Cs4CuBr3 (Cmmm)

This crystal was built from Fr4AuBr3 (Cmmm; itself a constructed crystal) by replacing Au by Cu, then replacing Fr by Cs.

How was it computed?
Structure relaxed by r2SCAN in our DFT code. Relaxed separately: PBEsol (VASP) and BLYP+SOC (our DFT code).

Computing times, on virtual CPUs of a shared AMD EPYC server
Method | k-points | One run
r2SCAN (our DFT code) | 3×3×5 | 48 s on 1 CPU
PBEsol (VASP) | 3×3×5 | not given
BLYP+SOC (our DFT code) | 3×3×5 | 36 s on 2 CPUs
HSE06 (our DFT code) | 2×2×3 | 56 s on 1 CPU
DD-r2SCANH (our DFT code) | 2×2×3 | 1.7 min on 1 CPU
One run is the wall time to compute the 8-atom cell from scratch, at fixed geometry with those k-points, plus any analysis of its bands, orbitals and charges, which differs between methods. One run of DD-r2SCANH (our DFT code) leaves out the run for its permittivity.

The formation energy's elemental references include the Br2 molecule.

Where are the atoms?
The crystal is orthorhombic (Cmmm). Its primitive cell in extended XYZ format, in Å:
8
Lattice="5.1999 -7.3292 0 5.1999 7.3292 0 0 0 5.1701" pbc="T T T"
Br 0 0 2.585
Br 2.6 3.665 0
Br 2.6 -3.665 0
Cu 5.2 0 2.585
Cs 2.573 0 0
Cs 7.827 0 0
Cs 5.2 -3.675 2.585
Cs 5.2 3.675 2.585

What does the calculation predict?
Band gap (eV): r2SCAN gives 2.64, PBEsol gives 2.36, BLYP+SOC gives 2.29
Formation energy (eV/atom): r2SCAN gives −1.437, PBEsol gives −1.260, BLYP+SOC gives −1.405
Volume per atom (Å³): r2SCAN gives 49.26, PBEsol gives 46.72, BLYP+SOC gives 54.83
Bulk modulus (GPa): PBEsol gives 11, BLYP+SOC gives 8
Harmonic-mean electron mass (m_e): r2SCAN gives 0.643, PBEsol gives 0.602, BLYP+SOC gives 0.642
Long-wavelength refractive index: r2SCAN gives 1.68, PBEsol gives 1.75

In r2SCAN the gap is indirect; the valence edge is mainly Cu s. The hybrid DD-r2SCANH in our DFT code disagrees on the band gap, giving 3.98 eV.

What is known of its stability?
At 0 K, r2SCAN finds a vibration that is very soft or unstable, though BLYP+SOC finds no imaginary vibration at the zone centre.